Relaxed crystal structures

BaAl2O4 (P6322), relaxed in HSE06:
{"group": "P6_322", "cell": {"a": 5.208, "c": 8.884}, "sites": [["Ba", "2b", 0, 0, 0.25], ["Al", "4f", "1/3", "2/3", 0.0541], ["O", "2c", "1/3", "2/3", 0.25], ["O", "6g", 0.3545, 0, 0]]}

Al2O3 (Cmc21), relaxed in HSE06:
{"group": "Cmc2_1", "cell": {"a": 9.664, "b": 5.524, "c": 4.941}, "sites": [["Al", "8b", 0.1685, 0.1598, 0.282], ["O", "8b", 0.2225, 0.1191, 0.6249], ["O", "4a", 0, 0.2152, 0.2283]]}

Al2O3 (Cmcm), relaxed in HSE06:
{"group": "Cmcm", "cell": {"a": 2.644, "b": 8.834, "c": 6.961}, "sites": [["Al", "4a", 0, 0, 0], ["Al", "4c", 0, 0.2456, 0.25], ["O", "4c", 0, 0.8931, 0.25], ["O", "8f", 0, 0.6345, 0.4218]]}
